Relaxed crystal structures

Gd3CuO6 (P-1), relaxed in r2SCANh:
{"group": "P-1", "cell": {"a": 3.676, "b": 5.444, "c": 6.817, "alpha": 91.59, "beta": 102.52, "gamma": 91.05}, "sites": [["Gd", "1a", 0, 0, 0], ["Gd", "2i", 0.3908, 0.4716, 0.7281], ["Cu", "1b", 0, 0, 0.5], ["O", "2i", 0.1229, 0.7967, 0.3087], ["O", "2i", 0.1419, 0.2771, 0.3784], ["O", "2i", 0.4863, 0.7434, 0.9847]]}

Cu3MgV4O14 (P1), relaxed in r2SCAN+U:
{"group": "P1", "cell": {"a": 5.535, "b": 5.6, "c": 10.124, "alpha": 104.1, "beta": 103.46, "gamma": 92.88}, "sites": [["Cu", "1a", 0, 0, 0], ["Cu", "1a", 0.1512, 0.8488, 0.5007], ["Cu", "1a", 0.6259, 0.6139, 0.5294], ["Mg", "1a", 0.7972, 0.4954, 0.0369], ["V", "1a", 0.3801, 0.776, 0.2243], ["V", "1a", 0.3841, 0.6824, 0.8008], ["V", "1a", 0.8434, 0.2307, 0.3031], ["V", "1a", 0.9372, 0.228, 0.7271], ["O", "1a", 0.0362, 0.0669, 0.3859], ["O", "1a", 0.0868, 0.7638, 0.1166], ["O", "1a", 0.2097, 0.8718, 0.8791], ["O", "1a", 0.2481, 0.3716, 0.7679], ["O", "1a", 0.3741, 0.7135, 0.3833], ["O", "1a", 0.3963, 0.7431, 0.6409], ["O", "1a", 0.5343, 0.0757, 0.2575], ["O", "1a", 0.5342, 0.5723, 0.1412], ["O", "1a", 0.6691, 0.7128, 0.9094], ["O", "1a", 0.7465, 0.397, 0.6471], ["O", "1a", 0.8497, 0.5166, 0.4099], ["O", "1a", 0.8642, 0.2196, 0.8843], ["O", "1a", 0.9234, 0.2515, 0.151], ["O", "1a", 0.9197, 0.9423, 0.617]]}

Cu3MgAs4O14 (P1), relaxed in r2SCAN+U:
{"group": "P1", "cell": {"a": 5.461, "b": 5.545, "c": 9.903, "alpha": 104.76, "beta": 104.2, "gamma": 97.36}, "sites": [["Cu", "1a", 0, 0, 0], ["Cu", "1a", 0.1398, 0.8678, 0.5035], ["Cu", "1a", 0.5942, 0.5869, 0.5249], ["Mg", "1a", 0.7497, 0.4748, 0.0304], ["As", "1a", 0.3593, 0.751, 0.2193], ["As", "1a", 0.3717, 0.711, 0.8066], ["As", "1a", 0.8434, 0.2302, 0.3077], ["As", "1a", 0.8834, 0.2208, 0.718], ["O", "1a", 0.0653, 0.1096, 0.3992], ["O", "1a", 0.0655, 0.7644, 0.1195], ["O", "1a", 0.2614, 0.9401, 0.9017], ["O", "1a", 0.194, 0.4028, 0.7656], ["O", "1a", 0.3455, 0.7081, 0.3803], ["O", "1a", 0.3827, 0.7469, 0.643], ["O", "1a", 0.5251, 0.0622, 0.2595], ["O", "1a", 0.4827, 0.5349, 0.1267], ["O", "1a", 0.6625, 0.6878, 0.8975], ["O", "1a", 0.6529, 0.3268, 0.6213], ["O", "1a", 0.8217, 0.5181, 0.4046], ["O", "1a", 0.8379, 0.2067, 0.879], ["O", "1a", 0.896, 0.2486, 0.1495], ["O", "1a", 0.9121, 0.933, 0.6246]]}

K2Cu9CdV6O26 (Pm), relaxed in r2SCAN+U:
{"group": "Pm", "cell": {"a": 8.293, "b": 6.122, "c": 10.737, "beta": 98}, "sites": [["K", "1a", -0.0039, 0, -0.0011], ["K", "1b", 0.0248, 0.5, 0.7917], ["Cu", "1a", 0.6612, 0, 0.4634], ["Cu", "1a", 0.714, 0, 0.7597], ["Cu", "1a", 0.9083, 0, 0.2948], ["Cu", "1b", 0.1289, 0.5, 0.5072], ["Cu", "1b", 0.3753, 0.5, 0.3386], ["Cu", "2c", 0.4144, 0.2539, 0.6299], ["Cu", "2c", 0.6256, 0.2458, 0.1718], ["Cd", "1b", 0.3213, 0.5, 0.035], ["V", "1a", 0.0454, 0, 0.6134], ["V", "1a", 0.3363, 0, 0.2807], ["V", "1a", 0.3858, 0, 0.8967], ["V", "1b", 0.6508, 0.5, 0.8946], ["V", "1b", 0.7009, 0.5, 0.5178], ["V", "1b", 0.9844, 0.5, 0.1904], ["O", "1a", 0.1357, 0, 0.2801], ["O", "1a", 0.4259, 0, 0.4344], ["O", "1a", 0.4736, 0, 0.742], ["O", "1a", 0.5403, 0, 0.0145], ["O", "1a", 0.6737, 0, 0.2833], ["O", "1a", 0.901, 0, 0.4808], ["O", "1a", 0.9404, 0, 0.7371], ["O", "1b", 0.0642, 0.5, 0.0565], ["O", "1b", 0.138, 0.5, 0.3189], ["O", "1b", 0.3612, 0.5, 0.5194], ["O", "1b", 0.4828, 0.5, 0.7884], ["O", "1b", 0.5924, 0.5, 0.0579], ["O", "1b", 0.6092, 0.5, 0.3643], ["O", "1b", 0.9019, 0.5, 0.5172], ["O", "2c", 0.1711, 0.2256, 0.6201], ["O", "2c", 0.2652, 0.2171, 0.909], ["O", "2c", 0.3891, 0.2415, 0.2061], ["O", "2c", 0.648, 0.2598, 0.5922], ["O", "2c", 0.7595, 0.2751, 0.87], ["O", "2c", 0.8639, 0.2704, 0.1866]]}
